Relaxed point defects in Hf5ZrN5 (C2/m)

Each is one defect in a periodic cell, named by the atoms that it adds and removes. Nearby atoms may have rearranged, and its site needn't be the most stable one. Unless it was free, the lattice is the bulk crystal's, which may come from another functional.

One interstitial N atom (Hf30N31Zr6), relaxed in r2SCAN with the lattice free:
67
Lattice="-3.0216 -6.8394 -6.0526 6.0431 0 12.1052 -10.1268 0 -0.0013" pbc="T T T"
Hf -10.116 -6.815 -5.046
Hf -7.072 -6.82 -4.05
Hf -12.127 -4.565 -4.036
Zr -9.095 -4.563 -3.071
N -4.042 -4.54 -3.053
Zr -4.053 -6.818 -3.013
N -6.116 -6.839 -2.056
Hf -11.147 -6.816 -2.049
Hf -6.075 -4.562 -2.033
N -1.038 -4.524 -2.031
Hf -8.057 -6.821 -1.037
Hf -3.032 -4.567 -1.038
N -8.1 -4.523 -1.011
Hf -8.06 -2.271 -1.035
N -2.985 -2.271 -1.013
Hf -5.063 -6.832 -0.016
Hf -10.126 -4.523 -0.016
N -10.126 -2.271 -0.016
Hf -5.063 -2.271 -0.016
Hf -10.126 -0.019 -0.016
Hf -2.069 -6.821 1.005
Hf -7.094 -4.567 1.007
N -2.027 -4.523 0.979
N -7.142 -2.271 0.981
Hf -2.066 -2.271 1.004
N -2.027 -0.019 0.979
Hf -9.106 -6.816 2.016
N -4.01 -6.839 2.025
Hf -4.051 -4.562 2.002
N -9.088 -4.524 2
Hf -9.106 -2.271 2.024
N -4.028 -2.271 2.011
N -9.088 -0.018 2
Zr -6.073 -6.818 2.982
Zr -1.031 -4.563 3.04
N -6.084 -4.54 3.021
Zr -6.063 -2.271 3.007
N -1.008 -2.271 2.981
N -6.084 -0.002 3.021
Hf -3.054 -6.82 4.019
Hf -8.125 -4.565 4.004
N -3.094 -4.543 3.997
Hf -3.06 -2.271 4
N 1.986 -2.271 4.028
Hf -0.01 -6.815 5.014
Hf -5.035 -4.56 5.016
N 0.007 -4.54 5.045
Hf 0.008 -2.271 5.028
N 0.007 -0.002 5.045
N -5.069 -2.271 5.052
Hf -2.042 -4.549 6.037
Hf -7.105 -2.271 6.036
N -4.09 -4.54 7.029
Hf -4.091 -2.271 7.046
N 0.986 -2.271 7.022
N -4.09 -0.002 7.029
Hf 0.952 -4.56 7.058
N -6.069 -2.271 8.046
N -0.989 -4.543 8.077
Hf -1.023 -2.271 8.074
N -3.075 -2.271 9.093
Zr 1.98 -2.271 9.067
N 2.001 -0.002 9.053
Hf -5.103 -2.271 10.048
N -0.055 -2.271 10.063
N 5.005 -0.018 10.074
N -2.056 -0.019 11.095
